Relaxed structures: amorphous SiO2/HfO2 with an oxide layer of 50% Cs and 50% V

Each slab has the added oxide between SiO2 below and HfO2 above. Learned potentials melted, quenched and relaxed it. DFT then relaxed only its middle, for up to 12 steps.

A slab (Cs4Hf24O108Si24V4), relaxed in r2SCAN:
164
Lattice="10.5 0 0 0 10.5 0 0 0 31" pbc="T T F"
O 8.882 0.385 5.39
O 0.942 1.291 5.483
O 3.593 0.827 5.617
O 0.524 9.231 5.612
O 6.196 0.616 5.702
O 0.556 6.672 5.844
Si 10.387 0.167 5.97
O 2.601 3.229 6.125
Si 7.65 1.052 6.236
Si 2.325 1.642 6.226
O 7.774 2.646 6.183
O 9.667 4.363 6.341
O 2.803 8.039 6.349
O 5.389 7.23 6.532
Si 1.197 8.036 6.465
Si 4.857 0.524 6.601
O 7.023 5.058 6.606
O 4.294 5.002 6.937
Si 0.125 5.529 6.911
Si 8.195 3.984 6.962
Si 5.708 5.776 7.194
Si 4.173 8.086 7.21
Si 2.924 4.26 7.34
O 4.696 9.592 7.302
O 10.269 0.291 7.58
O 1.544 5.079 7.571
O 7.701 0.554 7.788
O 2.305 1.253 7.829
O 4.858 1.587 7.859
O 9.619 6.216 8.005
O 0.794 8.129 8.062
O 8.791 8.791 8.485
Si 8.999 10.402 8.49
O 8.339 3.732 8.559
Si 3.509 1.893 8.736
O 3.242 3.494 8.745
O 3.883 7.493 8.703
Si 9.894 7.629 8.741
O 5.988 5.991 8.781
Si 5.057 6.98 9.77
O 9.376 0.459 9.932
Si 8.681 3.669 10.128
O 3.631 1.209 10.163
O 9.961 7.3 10.308
O 5.974 8.253 10.268
O 10.235 3.256 10.442
Cs 1.724 9.249 10.736
O 7.78 2.434 10.759
O 8.377 5.134 10.809
O 4.297 6.35 11.038
Si 8.482 0.998 11.187
Si 9.009 6.529 11.4
O 7.462 10.266 11.402
Si 6.785 8.782 11.599
O 1.672 1.684 11.686
Si 3.357 1.572 11.765
Si 0.314 2.519 11.813
O 7.889 7.595 11.872
O 9.623 1.463 12.255
O 4.082 2.801 12.339
O 3.643 0.112 12.49
O 2.156 5.817 12.584
O 9.999 6.162 12.602
Si 3.712 6.452 12.624
O 3.381 8.07 12.846
O 5.794 8.961 12.838
O 0.509 3.719 12.872
Si 0.753 5.297 13.164
Si 4.276 9.357 13.322
Cs 6.666 3.703 13.469
O 4.659 5.844 13.698
O 8.458 10.255 14.154
O 5.772 1.181 14.561
O 0.605 5.39 14.772
O 4.276 9.592 14.914
Cs 3.284 3.486 14.97
V 8.629 0.071 15.694
O 8.431 1.934 15.703
V 5.263 0.371 15.861
Cs 6.451 7.032 16.191
O 10.386 0.665 16.333
O 9.148 8.974 16.311
V 0.284 5.189 16.491
O 6.981 0.009 16.595
O 4.465 1.549 16.765
O 9.807 3.802 16.897
Si 8.419 2.881 16.988
O 7.071 3.771 16.961
O 1.399 9.19 17.039
O 1.816 5.181 17.122
O 9.992 6.534 17.062
O 2.028 1.799 17.302
V 1.098 0.354 17.453
O 4.975 9.618 17.554
Hf 10.152 8.422 17.911
O 4.399 6.87 18.3
O 8.237 2.161 18.498
O 4.512 4.02 18.559
Hf 3.518 2.089 18.729
Hf 3.072 5.53 18.8
O 8.286 9.149 18.753
Hf 6.505 10.339 18.767
Hf 6.452 3.65 18.898
Hf 3.879 8.696 18.934
O 0.178 10.419 18.945
O 2.763 0.097 18.986
O 1.875 7.329 19.001
O 5.557 1.649 19.144
O 2.063 3.652 19.202
O 7.487 5.319 19.15
O 9.834 7.287 19.756
O 5.505 9.146 19.96
O 9.741 3.785 20.154
Hf 8.822 5.601 20.546
Hf 8.787 2.057 20.592
Hf 1.632 0.148 20.725
O 7.684 0.243 20.738
Hf 8.762 8.887 20.709
O 2.95 1.895 20.8
O 2.97 5.647 20.8
O 7.201 3.364 20.899
Hf 1.181 3.639 20.938
Hf 1.317 7.29 20.926
O 2.895 8.883 20.879
O 0.286 1.713 21.085
O 7.637 7.273 21.15
O 0.408 5.546 21.339
O 0.266 9.103 21.261
O 4.871 0.234 22.197
O 4.822 3.737 22.168
O 4.864 7.214 22.193
O 8.33 1.947 22.622
O 8.296 5.305 22.571
O 2.374 0.206 22.709
Hf 3.896 1.972 22.703
O 2.33 3.703 22.701
Hf 3.885 5.488 22.699
Hf 3.922 8.969 22.729
O 8.238 9.11 22.685
O 2.372 7.237 22.76
Hf 6.788 0.22 23
Hf 6.788 3.719 22.997
Hf 6.787 7.222 22.997
O 5.897 1.97 23.622
O 5.899 5.47 23.615
O 5.897 8.97 23.624
O 10.371 0.214 23.665
O 10.373 3.71 23.653
O 10.372 7.215 23.656
Hf 9.309 1.968 24.369
Hf 9.311 5.468 24.357
Hf 9.309 8.968 24.365
O 2.95 1.966 24.543
O 2.952 5.47 24.541
Hf 1.624 0.214 24.595
Hf 1.623 3.715 24.59
Hf 1.624 7.216 24.592
O 2.954 8.968 24.553
O 8.093 0.214 24.723
O 8.095 3.718 24.716
O 8.093 7.212 24.712
O 0.584 1.968 25.439
O 0.584 5.463 25.429
O 0.583 8.962 25.437

A slab (Cs4Hf24O108Si24V4), relaxed in r2SCAN:
164
Lattice="10.5 0 0 0 10.5 0 0 0 30" pbc="T T F"
O 8.595 2.858 5.079
O 10.207 0.818 5.343
O 0.786 3.398 5.255
O 5.875 2.416 5.4
O 2.65 5.409 5.417
O 3.262 2.797 5.553
O 3.583 8.041 5.627
O 1.741 9.798 5.619
Si 10.053 2.413 5.681
O 4.184 0.282 5.839
Si 7.246 3.088 5.98
Si 2.167 3.931 5.958
O 9.866 8.601 6.037
Si 4.482 1.883 6.084
O 5.073 6.066 6.191
Si 3.532 6.531 6.231
O 7.477 7.368 6.229
Si 3.209 9.513 6.215
Si 0.245 10.005 6.153
O 7.181 4.684 6.262
Si 6.567 6.095 6.766
Si 8.673 8.107 7.061
O 10.048 2.59 7.291
O 7.49 2.323 7.389
O 2.063 4.099 7.593
O 4.572 2.184 7.673
O 0.291 10.341 7.743
O 2.935 6.519 7.752
O 3.147 9.309 7.817
O 8.343 9.506 7.856
Si 8.811 2.454 8.311
O 8.938 7.068 8.33
O 6.499 6.269 8.386
Si 2.335 5.307 8.663
Si 9.527 10.202 8.753
O 4.924 0.027 9.217
O 9.046 1.16 9.207
Si 4.478 1.593 9.163
O 8.635 3.749 9.205
Si 3.943 9.243 9.203
O 4.72 7.854 9.26
O 3.922 5.248 9.469
Si 5.148 6.326 9.531
O 2.904 1.73 9.562
Si 7.796 6.864 9.8
O 1.284 5.396 9.875
O 10.238 9.44 10
O 5.49 2.353 10.171
O 7.821 8.374 10.488
O 2.997 9.315 10.502
O 8.623 5.761 10.67
O 6.284 6.348 10.652
O 7.284 0.487 10.827
Si 8.651 4.139 10.766
O 0.652 1.14 11.028
Si 2.119 1.857 10.979
Si 6.546 1.859 11.311
Si 1.043 4.622 11.341
O 2.1 3.406 11.352
O 10.1 3.887 11.411
Si 0.139 10.131 11.418
O 7.554 3.159 11.518
Si 7.752 9.609 11.551
O 2.993 1.029 12.046
Si 2.902 9.913 12.008
O 9.231 9.952 12.22
O 1.339 9.491 12.348
O 5.765 1.348 12.642
O 1.256 5.506 12.658
O 6.739 9.373 12.786
O 4.166 9.515 12.914
Si 5.545 10.366 13.357
V 0.642 5.18 14.38
O 10.41 3.609 14.57
O 9.944 6.225 14.67
O 5.557 0.025 14.906
Cs 9.482 9.031 15.124
Cs 7.24 4.665 15.26
O 1.801 5.388 15.616
Cs 3.679 7.813 15.594
O 2.134 2.718 15.676
V 0.374 2.537 16.039
O 0.511 0.897 16.069
O 6.525 2.244 16.458
O 7.391 7.199 16.59
O 3.308 10.41 16.617
O 7.792 0.064 16.683
Hf 5.203 0.543 16.835
O 9.199 2.557 16.838
Hf 2.969 4.112 17.02
O 4.386 5.45 17.098
V 7.785 1.524 17.391
O 4.027 2.433 17.404
O 5.638 9.157 17.401
Hf 2.253 1.171 17.623
O 1.019 3.162 17.72
V 6.895 8.084 17.882
Cs 10.251 6.446 18.175
O 6.151 1.149 18.619
O 8.274 8.546 18.772
O 0.83 0.79 18.949
O 3.137 7.395 18.924
O 8.573 1.111 19.044
O 8.886 4.054 19.139
O 3.14 4.287 19.051
Hf 4.509 5.984 19.129
O 6.235 7.092 19.213
O 3.384 0.958 19.294
Hf 10.059 2.444 19.411
O 5.86 4.379 19.544
Hf 4.843 2.555 19.619
O 1.052 9.229 20.49
Hf 2.057 0.417 20.745
Hf 7.434 0.626 20.723
O 1.072 2.677 20.712
Hf 7.617 4.156 20.66
O 1.153 6.016 20.663
Hf 2.31 7.766 20.723
O 6.32 9.511 20.706
Hf 7.627 8.039 20.763
O 6.354 2.344 20.92
Hf 2.165 4.348 20.871
O 3.779 5.957 21.127
O 8.289 6.05 21.084
O 8.913 2.498 21.197
O 3.673 2.728 21.228
O 8.824 9.567 21.247
O 3.443 9.501 21.258
O 2.421 0.774 22.858
O 7.671 0.779 22.852
O 2.417 4.277 22.856
O 7.666 4.279 22.854
O 2.42 7.777 22.859
O 7.669 7.771 22.856
O 4.949 0.774 23.045
O 4.944 4.274 23.046
O 4.946 7.774 23.047
O 10.197 0.772 23.055
O 10.195 4.274 23.059
O 10.197 7.768 23.057
Hf 3.831 2.523 23.337
Hf 9.082 2.523 23.34
Hf 3.83 6.024 23.336
Hf 9.08 6.021 23.346
Hf 3.83 9.524 23.34
Hf 9.084 9.521 23.339
Hf 1.168 0.771 24.444
Hf 6.418 0.774 24.436
Hf 1.169 4.271 24.445
Hf 6.415 4.273 24.437
Hf 1.168 7.77 24.446
Hf 6.415 7.772 24.438
O 2.461 2.523 24.81
O 7.709 2.526 24.809
O 2.464 6.024 24.813
O 7.71 6.022 24.817
O 2.462 9.526 24.816
O 7.71 9.526 24.806
O 0.019 2.522 24.87
O 5.268 2.523 24.863
O 0.021 6.021 24.877
O 5.268 6.024 24.862
O 0.019 9.52 24.869
O 5.269 9.524 24.864

A slab (Cs4Hf24O108Si24V4), relaxed in r2SCAN:
164
Lattice="10.5 0 0 0 10.5 0 0 0 30" pbc="T T F"
O 8.186 3.61 5.137
O 2.804 2.815 5.156
O 5.684 2.677 5.303
O 4.209 0.537 5.367
O 9.304 6.249 5.394
O 7.726 0.898 5.521
O 0.268 4.088 5.477
O 0.856 7.983 5.579
Si 4.201 2.12 5.729
Si 7.235 2.443 5.812
Si 9.264 4.665 5.81
O 8.827 8.846 5.82
O 6.186 9.282 5.8
O 3.549 8.567 5.887
Si 1.425 3.113 6.048
Si 9.853 7.605 6.13
Si 4.667 9.713 6.188
Si 7.643 9.903 6.213
O 0.707 1.694 6.441
Si 2.077 8.446 6.562
O 1.689 9.894 7.167
O 4.124 2.274 7.335
O 7.365 2.613 7.434
O 1.978 3.761 7.433
O 8.797 4.752 7.365
Si 0.971 0.713 7.724
O 2.145 7.383 7.795
O 10.065 7.369 7.756
O 4.688 10.034 7.776
O 7.71 10.076 7.823
Si 2.926 2.761 8.302
Si 7.881 3.848 8.352
O 10.11 0.345 8.487
O 1.993 1.491 8.732
Si 0.854 7.152 8.759
O 6.604 4.564 9.031
Si 8.656 10.424 9.056
Si 4.742 9.817 9.379
O 3.577 3.57 9.499
O 0.873 5.708 9.527
O 8.917 3.506 9.552
O 7.977 1.124 9.91
O 0.873 8.23 9.993
O 4.128 8.479 10.016
O 4.219 0.721 10.056
O 8.822 9.177 10.053
O 5.986 6.769 10.238
O 6.169 9.57 10.2
Si 6.374 5.263 10.483
Si 5.648 8.168 11.01
Si 3.741 3.855 11.057
Si 8.88 3.881 11.119
Si 1.035 5.328 11.095
O 5.163 4.557 11.314
O 7.76 5.041 11.338
Si 7.637 1.293 11.474
O 2.468 4.721 11.511
Si 4.525 1.15 11.58
O 10.368 4.31 11.575
Si 0.853 8.176 11.621
Si 8.467 9.04 11.63
O 6.083 1.575 11.781
O 3.678 2.494 11.924
O 7.203 8.117 11.94
O 8.47 2.59 12.014
O 0.933 6.616 12.051
O 8.19 0.023 12.299
O 9.932 8.657 12.265
O 2.079 8.97 12.296
O 4.73 8.059 12.41
O 4.104 0.072 12.685
Si 3.575 9.05 12.991
Cs 0.075 0.582 14.348
Cs 1.878 4.818 14.611
O 3.425 8.864 14.561
Cs 5.585 1.94 15.029
Cs 6.795 7.079 14.978
O 2.67 2.308 15.795
O 4.608 4.315 16.189
O 3.345 6.635 16.27
O 9.002 9.587 16.465
Hf 3.089 8.85 16.553
O 1.235 7.987 16.681
O 1.57 10.359 16.672
O 3.902 0.266 16.815
V 2.609 1.38 17.125
V 4.285 5.528 17.245
O 5.833 8.856 17.182
O 0.538 4.877 17.369
O 6.565 1.154 17.636
O 0.745 2.012 17.604
O 5.707 6.311 17.732
Hf 7.489 9.949 17.672
Hf 0.125 9.414 17.897
Hf 1.487 6.535 18.063
V 0.212 3.429 18.352
O 3.289 7.907 18.457
O 3.138 5.322 18.64
O 10.143 7.488 18.56
O 3.32 2.157 18.664
O 9.08 3.258 18.829
O 5.786 3.765 18.866
O 9.146 10.369 18.927
Hf 5.224 8.324 19.038
Hf 5.399 1.665 19.193
O 7.913 5.991 19.344
O 1.482 9.667 19.359
O 4.527 10.236 19.362
O 7.01 9.149 19.585
O 1.104 3.67 19.742
V 6.389 5.224 19.665
O 1.254 6.478 20.166
O 5.292 6.545 20.166
O 7.028 1.462 20.391
Hf 9.614 6.646 20.363
Hf 2.879 10.234 20.644
Hf 2.727 2.872 20.741
Hf 3.21 6.46 20.69
Hf 8.324 10.234 20.75
Hf 8.392 3.056 20.77
O 1.718 1.287 21.083
O 4.283 1.547 21.089
O 6.799 4.429 21.066
O 3.859 8.369 21.145
O 3.774 4.674 21.246
O 9.513 4.78 21.212
O 9.359 8.433 21.191
O 9.412 1.388 21.26
O 2.938 3.078 22.858
O 8.188 3.086 22.861
O 2.943 6.584 22.857
O 8.191 6.582 22.863
O 2.941 10.089 22.861
O 8.192 10.082 22.862
O 0.216 3.083 23.057
O 5.466 3.081 23.055
O 0.219 6.582 23.051
O 5.469 6.584 23.058
O 0.218 10.082 23.059
O 5.471 10.083 23.052
Hf 4.352 1.331 23.345
Hf 9.604 1.332 23.345
Hf 4.355 4.832 23.341
Hf 9.602 4.832 23.346
Hf 4.356 8.334 23.343
Hf 9.604 8.331 23.346
Hf 1.69 3.081 24.445
Hf 6.937 3.081 24.445
Hf 1.69 6.581 24.44
Hf 6.941 6.582 24.448
Hf 1.69 10.082 24.447
Hf 6.939 10.082 24.445
O 2.983 1.334 24.821
O 8.232 1.335 24.816
O 2.985 4.831 24.811
O 8.234 4.834 24.82
O 2.985 8.334 24.813
O 8.235 8.332 24.819
O 0.541 1.333 24.873
O 5.79 1.331 24.871
O 0.543 4.835 24.87
O 5.792 4.832 24.87
O 0.543 8.329 24.871
O 5.793 8.336 24.873

A slab (Cs4Hf24O108Si24V4), relaxed in r2SCAN:
164
Lattice="10.5 0 0 0 10.5 0 0 0 30" pbc="T T F"
O 7.322 1.73 5.184
O 6.641 9.567 5.264
O 9.236 10.458 5.293
O 7.495 7.1 5.45
O 0.609 8.67 5.409
O 7.77 4.581 5.502
Si 7.697 0.242 5.736
O 1.306 0.767 5.653
O 10.034 6.24 5.715
O 2.22 6.694 5.91
O 4.83 7.526 5.852
Si 0.179 10.134 5.947
Si 6.352 8.117 5.996
O 3.028 2.708 6.123
Si 7.357 3.101 6.091
Si 8.454 5.959 6.092
O 4.219 4.967 6.212
Si 0.727 7.261 6.21
Si 3.73 6.478 6.476
O 5.844 3.1 6.708
Si 1.938 1.7 6.825
Si 4.263 3.494 6.879
O 8.655 2.882 7.019
O 7.672 0.173 7.371
O 0.671 2.4 7.626
O 6.643 8.289 7.579
O 0.143 10.117 7.578
O 8.443 6.073 7.725
O 0.541 7.594 7.81
O 2.887 0.908 7.911
O 3.634 6.554 8.074
Si 9.725 2.888 8.207
Si 7.491 9.409 8.379
O 3.903 3.24 8.471
Si 0.024 8.908 8.658
O 10.012 4.357 8.841
O 8.9 8.771 8.839
Si 3.376 1.877 9.141
Si 9.153 5.673 9.12
O 9.007 1.972 9.381
Si 4.187 6.848 9.577
O 6.681 9.91 9.655
O 4.603 1.144 9.84
O 10.298 6.468 9.913
O 4.539 8.418 9.866
O 7.9 5.674 10.115
O 0.588 8.843 10.204
O 2.31 2.361 10.284
O 5.407 5.957 10.251
O 2.908 6.473 10.429
Si 5.749 9.121 10.696
Si 8.444 1.661 10.934
Si 6.783 6.321 11.066
Si 0.155 7.489 11.072
O 6.739 1.948 11.193
Si 5.247 1.337 11.31
O 6.626 7.925 11.36
O 8.873 0.307 11.579
O 9.094 2.949 11.716
Si 2.59 2.954 11.782
O 5.312 10.247 11.815
O 2.755 4.536 12.028
Si 2.683 6.167 11.989
O 1.287 7.016 12.123
O 9.36 7.494 12.083
O 4.046 2.174 12.174
O 7.356 5.788 12.529
O 1.179 2.693 12.611
Si 10.144 3.333 12.846
O 10.022 4.971 12.822
Si 8.912 6.159 12.951
O 3.666 6.748 13.108
Cs 1.077 10.109 13.421
Cs 7.698 9.711 14.01
O 9.65 2.796 14.297
O 8.907 6.611 14.506
O 1.315 6.864 14.935
Hf 3.559 6.872 15.144
V 10.29 7.07 15.583
O 5.556 6.75 15.652
Cs 6.933 4.204 15.874
V 10.274 2.496 15.978
O 10.104 8.697 15.965
O 0.286 0.907 16.083
O 3.387 8.516 16.113
O 3.243 5.272 16.183
O 1.041 3.56 16.302
O 6.279 9.197 16.594
Cs 3.347 1.922 16.871
O 10.254 6.082 16.952
O 9.089 2.749 17.127
V 6.177 7.569 17.052
O 8.286 0.058 17.206
O 7.672 6.914 17.445
Hf 1.759 5.25 17.5
Hf 10.212 9.855 17.78
O 1.662 10.04 17.948
V 6.857 10.306 18.117
Hf 3.256 8.831 18.169
O 2.07 7.091 18.322
O 4.803 10.332 18.363
O 5.143 7.54 18.48
O 7.842 4.469 18.817
O 10.082 8.115 18.849
O 2.549 4.193 18.889
O 10.49 4.56 18.933
O 10.173 1.001 19.031
O 6.675 1.314 18.959
Hf 9.141 6.244 19.014
O 7.283 9.143 19.227
Hf 9.277 2.885 19.314
O 3.039 1.377 19.954
O 2.759 9.086 20.099
Hf 4.938 0.903 20.18
O 7.737 6.561 20.347
Hf 1.226 0.777 20.437
Hf 1.287 7.817 20.433
Hf 6.672 4.326 20.538
Hf 1.442 4.635 20.535
Hf 6.152 7.762 20.489
O 0.377 2.672 20.831
O 5.321 2.833 20.833
O 10.392 6.143 20.809
O 8.136 3.004 20.857
O 5.33 6.021 20.942
O 2.436 6.234 20.881
O 0.263 9.609 20.997
O 5.299 9.601 20.99
O 1.266 0.905 22.603
O 6.515 0.905 22.593
O 1.265 4.403 22.6
O 6.513 4.408 22.593
O 1.267 7.909 22.599
O 6.515 7.904 22.591
O 3.988 0.909 22.785
O 9.241 0.906 22.793
O 3.984 4.406 22.785
O 9.239 4.407 22.793
O 3.989 7.906 22.793
O 9.237 7.909 22.787
Hf 5.104 2.658 23.072
Hf 10.356 2.657 23.084
Hf 5.101 6.155 23.074
Hf 10.352 6.159 23.078
Hf 5.104 9.658 23.072
Hf 10.356 9.656 23.083
Hf 2.522 0.905 24.184
Hf 7.768 0.904 24.179
Hf 2.518 4.404 24.182
Hf 7.765 4.406 24.179
Hf 2.518 7.906 24.183
Hf 7.765 7.905 24.178
O 6.472 2.659 24.546
O 6.468 6.157 24.55
O 6.472 9.657 24.547
O 1.223 2.657 24.56
O 3.667 2.656 24.602
O 8.913 2.656 24.605
O 1.22 6.16 24.551
O 3.662 6.152 24.603
O 8.91 6.159 24.602
O 1.226 9.655 24.558
O 3.668 9.659 24.602
O 8.914 9.654 24.606

A slab (Cs4Hf24O108Si24V4), relaxed in r2SCAN:
164
Lattice="10.5 0 0 0 10.5 0 0 0 30" pbc="T T F"
O 9.89 1.242 5.141
O 2.17 0.05 5.181
O 4.675 0.869 5.207
O 7.197 1.579 5.383
O 4.207 8.718 5.543
O 5.341 3.475 5.662
Si 0.76 0.581 5.834
Si 3.661 10.243 5.811
Si 5.706 1.906 5.926
O 4.379 6.017 5.92
O 2.787 3.875 6.023
Si 8.631 1.666 6.134
Si 4.265 4.461 6.375
Si 4.683 7.5 6.533
O 0.191 9.733 6.54
O 8.65 3.185 6.723
O 0.354 4.46 6.691
O 1.183 1.843 6.759
O 6.298 7.531 6.795
Si 1.56 3.396 6.97
O 8.454 5.859 7.098
Si 9.352 4.511 7.327
O 8.646 0.603 7.376
O 3.704 10.429 7.436
O 5.608 1.663 7.543
Si 7.62 7.162 7.682
O 8.622 8.437 7.679
Si 9.533 9.768 7.683
O 3.813 7.754 7.889
O 4.452 4.374 8
Si 4.726 0.668 8.466
O 2.054 3.38 8.516
O 9.582 4.357 8.923
Si 3.576 3.414 9.046
O 10.264 9.589 9.135
O 7.1 6.848 9.162
O 3.944 1.849 9.268
O 10.292 6.835 9.307
O 5.814 0.077 9.546
Si 3.761 8.162 9.454
O 3.247 9.747 9.796
Si 10.035 5.403 10.035
Si 9.902 8.26 10.014
O 5.147 7.904 10.149
O 2.588 7.343 10.226
O 8.417 8.317 10.514
O 3.5 3.863 10.604
Si 6.794 7.779 10.566
O 0.812 4.935 10.927
Si 6.032 0.033 11.193
O 8.93 5.57 11.174
Si 3.115 10.411 11.299
O 0.325 8.217 11.368
O 2.391 1.38 11.502
Si 1.862 7.796 11.594
O 6.593 9.114 11.618
O 6.795 4.074 11.691
Si 3.082 2.856 11.82
O 6.712 6.681 11.806
O 4.573 0.113 11.887
O 6.924 1.189 11.892
Si 7.63 5.412 12.06
O 2.478 9.19 12.214
Si 1.24 5.08 12.483
O 2 6.541 12.629
O 4.416 2.562 12.676
O 2.148 3.762 12.804
V 5.843 3.501 13.057
Si 7.531 1.181 13.458
O 9.068 0.996 13.554
O 0.121 5.066 13.623
O 8.061 5.354 13.624
Cs 8.845 8.633 13.603
O 5.313 4.777 13.861
Cs 4.875 7.843 14.028
O 6.902 2.612 14.082
O 6.649 0.08 14.324
Si 9.344 5.183 14.622
Cs 1.171 0.526 14.683
O 4.242 0.828 15.534
O 9.448 6.565 15.454
O 9.233 3.897 15.582
V 5.763 0.339 15.892
Cs 3.445 3.642 15.942
O 5.75 9.266 16.615
O 6.55 1.479 16.894
O 0.531 2.235 16.952
O 0.344 8.381 17.003
O 0.615 4.918 17.099
V 9.442 7.282 17.123
V 10.007 3.548 17.175
O 8.213 8.379 17.222
O 8.407 5.916 17.882
O 8.55 3.126 18.254
O 5.333 6.977 18.539
O 2.526 7.03 18.625
Hf 6.4 8.869 18.592
O 2.544 10.497 18.6
O 2.749 3.501 18.661
O 0.1 0.128 18.776
O 5.268 0.159 18.777
O 5.748 3.673 18.795
O 10.48 6.962 18.814
Hf 1.265 8.823 18.879
Hf 6.661 1.709 18.965
Hf 1.492 1.769 19.028
O 0.3 3.543 19.033
Hf 1.459 5.312 19.048
Hf 6.71 5.532 19.026
O 7.743 10.315 19.109
O 7.517 7.562 19.758
Hf 4.133 3.558 20.207
Hf 3.968 7.074 20.167
Hf 3.903 10.489 20.23
Hf 9.322 0.158 20.261
Hf 9.264 3.478 20.291
Hf 9.222 6.867 20.36
O 2.706 8.764 20.44
O 2.879 1.786 20.479
O 8.082 1.87 20.473
O 8.086 5.101 20.457
O 2.916 5.287 20.473
O 5.288 8.795 20.558
O 10.332 8.781 20.615
O 0.155 1.759 20.724
O 5.394 1.846 20.671
O 0.163 5.311 20.74
O 5.397 5.403 20.7
O 9.456 0.048 22.37
O 4.205 0.05 22.377
O 4.214 3.544 22.376
O 9.465 3.537 22.372
O 9.459 7.047 22.372
O 4.207 7.053 22.38
O 1.483 0.048 22.571
O 6.733 0.046 22.572
O 1.493 3.545 22.564
O 6.742 3.546 22.564
O 1.485 7.047 22.571
O 6.734 7.048 22.573
Hf 0.371 1.797 22.856
Hf 5.621 1.797 22.859
Hf 0.376 5.293 22.855
Hf 5.625 5.295 22.86
Hf 0.37 8.798 22.857
Hf 5.619 8.799 22.865
Hf 2.954 0.048 23.961
Hf 8.206 0.046 23.957
Hf 2.958 3.545 23.958
Hf 8.21 3.542 23.955
Hf 2.956 7.047 23.962
Hf 8.209 7.045 23.957
O 4.249 1.798 24.333
O 9.499 1.792 24.33
O 4.253 5.296 24.329
O 9.504 5.292 24.323
O 4.248 8.802 24.337
O 9.5 8.797 24.327
O 1.807 1.8 24.386
O 7.059 1.798 24.385
O 1.812 5.295 24.384
O 7.065 5.293 24.385
O 1.807 8.798 24.384
O 7.06 8.796 24.387

A slab (Cs4Hf24O108Si24V4), relaxed in r2SCAN:
164
Lattice="10.5 0 0 0 10.5 0 0 0 30" pbc="T T F"
O 2.688 8.373 5.056
O 5.634 8.903 5.095
O 8.114 7.74 5.153
O 8.917 5.226 5.388
O 0.233 7.231 5.377
O 9.83 2.774 5.6
O 2.514 5.866 5.725
O 7.098 3.295 5.804
Si 9.237 6.753 5.816
Si 4.132 8.754 5.757
O 1.936 1.716 5.876
Si 1.753 7.309 5.903
Si 7.04 8.724 5.899
O 4.945 4.82 6.046
O 4.581 2.198 6.065
Si 8.638 3.799 6.101
O 7.721 10.191 6.119
Si 0.407 1.832 6.427
O 3.812 10.216 6.365
O 10.269 0.332 6.472
Si 5.612 3.394 6.469
Si 3.354 1.25 6.577
Si 3.883 5.871 6.621
O 4.424 7.41 6.646
Si 8.854 0.055 7.231
O 9.16 6.843 7.439
O 6.888 8.104 7.421
O 1.863 7.658 7.522
O 8.757 3.938 7.728
O 0.353 2.418 7.966
O 3.043 1.366 8.145
O 8.46 1.379 8.081
O 5.71 3.415 8.074
O 3.432 5.638 8.176
Si 8.254 7.881 8.293
O 9.001 9.326 8.276
Si 9.342 2.672 8.559
Si 2.546 6.866 8.801
O 3.413 8.033 9.513
Si 5.422 3.266 9.631
Si 2.978 1.875 9.671
O 3.814 3.249 9.837
O 1.438 6.236 9.767
O 8.111 7.248 9.76
O 6.035 1.824 10.126
O 9.165 2.787 10.161
O 1.559 2.061 10.42
O 5.532 9.583 10.39
O 6.005 4.509 10.455
O 3.718 0.8 10.624
Si 4.419 8.408 10.716
Si 5.29 0.602 10.917
O 5.32 7.087 10.92
O 9.142 0.323 11.303
Si 1.077 6.42 11.335
Si 8.542 6.908 11.285
Si 9.12 1.942 11.547
Si 5.861 5.705 11.527
O 9.95 6.109 11.452
O 1.128 8.032 11.668
O 7.391 6.008 12.011
O 3.573 8.868 12.021
Si 1.5 2.003 12.052
O 8.58 8.302 12.09
O 2.031 5.601 12.301
O 10.439 2.304 12.429
O 5.689 0.718 12.487
O 7.841 2.26 12.508
O 1.957 0.554 12.633
Si 9.11 9.751 12.554
O 4.836 5.371 12.73
V 1.854 9.243 12.749
O 2.356 3.105 12.835
Si 6.978 1.163 13.378
V 3.382 4.507 13.42
O 10.469 9.626 13.369
O 7.935 10.336 13.562
O 4.458 3.33 14.227
O 2.189 8.667 14.2
Cs 5.013 7.955 14.514
Cs 0.069 6.442 14.575
O 2.884 5.27 14.753
O 6.579 1.625 14.859
Cs 1.268 1.733 15.362
Hf 5.244 2.75 15.944
O 3.477 10.238 16.135
Cs 8.767 10.122 16.485
O 3.472 3.207 16.739
O 6.153 4.273 16.741
O 8.743 5.709 17.017
O 0.966 4.86 17.21
O 0.17 7.986 17.518
O 5.21 1.165 17.576
V 4.153 10.184 17.587
O 5.156 8.809 17.661
O 10.204 2.139 17.928
Hf 2.704 4.433 17.96
Hf 7.381 4.93 18.138
Hf 10.311 6.1 18.187
O 2.818 9.824 18.827
O 7.322 10.101 18.918
O 7.475 3.027 18.975
O 1.89 6.655 19.039
O 2.056 2.862 19.081
O 7.006 6.678 19.136
Hf 0.933 8.636 19.205
V 0.54 1.768 19.251
O 0.34 0.042 19.358
Hf 6.368 1.321 19.469
O 3.881 4.936 19.554
O 9.148 4.999 19.556
Hf 6.207 8.592 19.564
O 9.96 7.46 19.983
O 4.895 2.477 20.216
O 5.167 10.325 20.208
O 4.445 7.951 20.486
O 10.273 2.475 20.586
Hf 3.075 6.486 20.658
Hf 3.224 3.097 20.825
Hf 8.438 3.224 20.813
Hf 8.359 6.615 20.831
Hf 3.379 9.931 20.864
O 1.977 8.395 21.146
O 2.401 1.236 21.206
O 7.377 1.583 21.21
O 7.263 8.215 21.261
O 2.121 4.815 21.378
O 7.381 4.865 21.358
O 3.312 3.092 22.945
O 8.563 3.084 22.947
O 3.318 6.584 22.945
O 8.567 6.587 22.944
O 3.317 10.082 22.948
O 8.566 10.084 22.947
O 0.787 3.085 23.142
O 6.037 3.086 23.141
O 0.793 6.588 23.137
O 6.042 6.587 23.144
O 0.79 10.086 23.142
O 6.041 10.085 23.139
Hf 1.903 1.336 23.431
Hf 7.155 1.336 23.431
Hf 1.906 4.837 23.429
Hf 7.154 4.836 23.43
Hf 1.91 8.337 23.431
Hf 7.159 8.336 23.432
Hf 4.567 3.086 24.529
Hf 9.817 3.084 24.531
Hf 4.571 6.586 24.531
Hf 9.824 6.586 24.526
Hf 4.574 10.084 24.529
Hf 9.821 10.084 24.53
O 3.277 1.341 24.9
O 8.526 1.337 24.904
O 3.274 4.839 24.905
O 8.527 4.839 24.901
O 3.283 8.335 24.905
O 8.533 8.337 24.904
O 0.467 1.335 24.958
O 5.717 1.334 24.954
O 0.468 4.836 24.952
O 5.716 4.835 24.955
O 0.474 8.334 24.954
O 5.723 8.337 24.956
